Relaxed structures: MgIr2Sn2

In MgIr2Sn2, one Sn atom in 12 (4-fold site) was replaced by Al or Sb. All runs used one cell of 30 atoms, in which the atoms and the lattice relaxed.

MgIr2Sn2 (P2/c), relaxed in r2SCAN:
{"group": "P2/c", "cell": {"a": 4.319, "b": 9.795, "c": 6.197, "beta": 134.16}, "sites": [["Ir", "2f", 0.5, 0.0025, 0.25], ["Ir", "2f", 0.5, 0.3409, 0.25], ["Mg", "2e", 0, 0.1732, 0.75], ["Sn", "2e", 0, 0.1676, 0.25], ["Sn", "2e", 0, 0.4905, 0.75]]}

MgIr2Sn2 (P2/c), relaxed in PBEsol:
{"group": "P2/c", "cell": {"a": 4.305, "b": 9.772, "c": 6.178, "beta": 134.16}, "sites": [["Ir", "2f", 0.5, 0.0031, 0.25], ["Ir", "2f", 0.5, 0.3404, 0.25], ["Mg", "2e", 0, 0.1739, 0.75], ["Sn", "2e", 0, 0.1679, 0.25], ["Sn", "2e", 0, 0.4909, 0.75]]}

MgIr2Sn2 (P2/c), relaxed in r2SCAN+SOC:
{"group": "P2/c", "cell": {"a": 4.318, "b": 9.782, "c": 6.199, "beta": 134.13}, "sites": [["Ir", "2f", 0.5, 0.0027, 0.25], ["Ir", "2f", 0.5, 0.3406, 0.25], ["Mg", "2e", 0, 0.1736, 0.75], ["Sn", "2e", 0, 0.1681, 0.25], ["Sn", "2e", 0, 0.4901, 0.75]]}

Al substituting for Sn (4-fold site) in MgIr2Sn2 (P2/c), 1 in 12, relaxed in r2SCAN:
30
Lattice="4.3017 4.4072 0 -8.6008 4.4047 0 0 0 9.8033" pbc="T T T"
Ir -4.3 2.202 0.018
Ir -0.003 2.199 0.016
Ir -2.15 4.406 0.001
Ir -4.297 6.613 0.016
Sn 2.151 2.204 1.65
Mg 0 0 1.708
Sn -2.15 2.187 1.652
Mg -4.298 4.421 1.716
Mg -0.002 4.391 1.716
Sn -2.149 6.625 1.652
Ir -4.3 2.202 3.347
Ir 0.003 2.11 3.377
Ir -4.302 6.702 3.377
Al 0 0 4.849
Sn -4.295 4.42 4.8
Sn -0.004 4.392 4.8
Sn -2.119 2.155 4.991
Sn 2.151 2.204 4.976
Sn -2.18 6.657 4.991
Ir -6.473 4.427 6.448
Ir -2.15 4.406 6.444
Ir 2.173 4.385 6.448
Sn 0 0 8.121
Mg -2.153 2.203 8.095
Mg 2.151 2.204 8.102
Mg -2.146 6.609 8.095
Sn -4.293 4.407 8.152
Sn -0.006 4.405 8.152
Ir -6.449 4.409 9.769
Ir 2.15 4.403 9.769

Al substituting for Sn (4-fold site) in MgIr2Sn2 (P2/c), 1 in 12, relaxed in PBEsol:
30
Lattice="4.2878 4.3956 0 -8.5714 4.3914 0 0 0 9.7768" pbc="T T T"
Ir -4.286 2.196 0.025
Ir -0.002 2.193 0.021
Ir -4.282 6.594 0.021
Sn 2.144 2.198 1.649
Mg 0 0 1.711
Sn -2.142 2.182 1.651
Mg -4.282 4.409 1.719
Mg -0.001 4.378 1.719
Sn -2.142 6.605 1.651
Ir -4.286 2.196 3.336
Ir 0.003 2.109 3.364
Ir -4.286 6.678 3.364
Al 0 0 4.837
Sn -4.281 4.406 4.792
Sn -0.003 4.381 4.792
Sn -2.113 2.152 4.974
Sn 2.144 2.198 4.959
Sn -2.171 6.635 4.974
Ir -6.453 4.412 6.43
Ir -2.142 4.394 6.43
Ir 2.169 4.375 6.43
Sn 0 0 8.099
Mg -2.145 2.196 8.065
Mg 2.144 2.198 8.071
Sn -4.279 4.394 8.127
Sn -0.005 4.394 8.127
Mg -2.138 6.591 8.065
Ir -6.427 4.396 9.738
Ir 2.143 4.391 9.738
Ir -2.142 4.394 9.771

Al substituting for Sn (4-fold site) in MgIr2Sn2 (P2/c), 1 in 12, relaxed in r2SCAN+SOC:
30
Lattice="4.3071 4.4101 0 -8.6091 4.4052 0 0 0 9.7794" pbc="T T T"
Ir -4.305 2.203 0.02
Ir -0.002 2.2 0.019
Ir -2.151 4.408 -0.001
Ir -4.3 6.615 0.019
Mg 0 0 1.708
Sn -2.152 2.188 1.654
Sn 2.154 2.205 1.651
Mg -4.302 4.422 1.714
Mg 0 4.393 1.714
Sn -2.15 6.627 1.654
Ir -4.305 2.203 3.336
Ir 0.004 2.115 3.363
Ir -4.306 6.701 3.363
Al 0 0 4.834
Sn -4.299 4.421 4.789
Sn -0.003 4.395 4.789
Sn -2.119 2.155 4.979
Sn 2.154 2.205 4.966
Sn -2.183 6.66 4.979
Ir -6.476 4.426 6.437
Ir -2.151 4.408 6.43
Ir 2.174 4.389 6.437
Sn 0 0 8.095
Mg -2.155 2.204 8.072
Mg 2.154 2.205 8.079
Sn -4.297 4.409 8.128
Sn -0.005 4.407 8.128
Mg -2.147 6.611 8.072
Ir -6.456 4.409 9.743
Ir 2.154 4.406 9.743

Sb substituting for Sn (4-fold site) in MgIr2Sn2 (P2/c), 1 in 12, relaxed in r2SCAN:
30
Lattice="4.3195 4.4621 0 -8.6431 4.4662 0 0 0 9.7684" pbc="T T T"
Ir -4.322 2.233 0.017
Ir 0.003 2.243 0.03
Ir -4.327 6.686 0.03
Sn -2.163 2.238 1.633
Sn 2.16 2.231 1.645
Sn -2.161 6.69 1.633
Mg 0 0 1.683
Mg -4.316 4.463 1.696
Mg -0.008 4.465 1.696
Ir -4.322 2.233 3.328
Ir -0.003 2.22 3.349
Ir -4.321 6.708 3.349
Sb 0 0 4.767
Sn -4.331 4.467 4.791
Sn 0.007 4.462 4.791
Sn 2.16 2.231 4.985
Sn -2.178 2.259 4.98
Sn -2.146 6.67 4.98
Ir -6.531 4.458 6.413
Ir 2.208 4.471 6.413
Ir -2.162 4.464 6.452
Mg -2.155 2.232 8.08
Mg 2.16 2.231 8.074
Sn -4.335 4.458 8.115
Sn 0.011 4.47 8.115
Mg -2.169 6.696 8.08
Sn 0 0 8.165
Ir -2.162 4.464 9.734
Ir -6.477 4.467 9.753
Ir 2.153 4.461 9.753

Sb substituting for Sn (4-fold site) in MgIr2Sn2 (P2/c), 1 in 12, relaxed in PBEsol:
30
Lattice="4.31 4.4458 0 -8.6254 4.4511 0 0 0 9.7359" pbc="T T T"
Ir -4.313 2.226 0.024
Ir 0.003 2.235 0.036
Ir -4.319 6.662 0.036
Sn -2.158 2.229 1.631
Sn 2.155 2.223 1.644
Sn -2.157 6.668 1.631
Mg 0 0 1.682
Mg -4.307 4.449 1.696
Mg -0.009 4.448 1.696
Ir -4.313 2.226 3.309
Ir -0.005 2.21 3.329
Ir -4.311 6.687 3.329
Sb 0 0 4.763
Sn 0.005 4.445 4.779
Sn -4.321 4.452 4.779
Sn -2.174 2.249 4.958
Sn 2.155 2.223 4.961
Sn -2.141 6.648 4.958
Ir -6.511 4.443 6.401
Ir -2.158 4.448 6.437
Ir 2.195 4.454 6.401
Mg -2.15 2.224 8.047
Mg 2.155 2.223 8.041
Mg -2.165 6.673 8.047
Sn 0 0 8.132
Sn -4.326 4.443 8.085
Sn 0.01 4.454 8.085
Ir -2.158 4.448 9.694
Ir 2.148 4.444 9.713
Ir -6.464 4.453 9.713

Sb substituting for Sn (4-fold site) in MgIr2Sn2 (P2/c), 1 in 12, relaxed in r2SCAN+SOC:
30
Lattice="4.3166 4.4662 0 -8.638 4.4709 0 0 0 9.7579" pbc="T T T"
Ir -4.319 2.235 0.02
Ir 0.004 2.245 0.03
Ir -4.326 6.692 0.03
Sn -2.16 2.24 1.637
Sn 2.158 2.233 1.649
Sn -2.161 6.697 1.637
Mg 0 0 1.684
Mg -4.313 4.469 1.698
Mg -0.008 4.468 1.698
Ir -4.319 2.235 3.32
Ir -0.003 2.22 3.344
Ir -4.318 6.717 3.344
Sb 0 0 4.76
Sn -4.327 4.471 4.78
Sn 0.006 4.466 4.78
Sn 2.158 2.233 4.985
Sn -2.178 2.262 4.979
Sn -2.144 6.676 4.979
Ir -6.525 4.461 6.406
Ir -2.161 4.469 6.449
Ir 2.204 4.476 6.406
Mg -2.153 2.234 8.066
Mg 2.158 2.233 8.06
Sn -4.333 4.463 8.104
Sn 0.012 4.474 8.104
Mg -2.169 6.703 8.066
Sn 0 0 8.15
Ir -6.474 4.471 9.741
Ir -2.161 4.469 9.72
Ir 2.152 4.466 9.741
